Relaxed crystal structures

IrWSe5 (P21/c), relaxed in r2SCAN+rVV10:
{"group": "P2_1/c", "cell": {"a": 13.139, "b": 6.884, "c": 17.76, "beta": 128.71}, "sites": [["Ir", "2a", 0, 0, 0], ["Ir", "2c", 0, 0, 0.5], ["Ir", "4e", 0.2888, 0.0354, 0.2868], ["W", "4e", 0.3178, 0.0382, 0.8104], ["W", "4e", 0.4907, 0.1981, -0.0049], ["Se", "4e", 0.053, 0.0713, 0.1579], ["Se", "4e", 0.0628, 0.0615, 0.6629], ["Se", "4e", 0.154, 0.2482, 0.5294], ["Se", "4e", 0.1646, 0.7488, 0.0514], ["Se", "4e", 0.2479, 0.2466, 0.3809], ["Se", "4e", 0.2574, 0.7437, 0.8645], ["Se", "4e", 0.3351, 0.7393, 0.7237], ["Se", "4e", 0.3415, 0.2467, 0.7049], ["Se", "4e", 0.4381, 0.5054, 0.5849], ["Se", "4e", 0.4708, 0.5014, 0.0777]]}
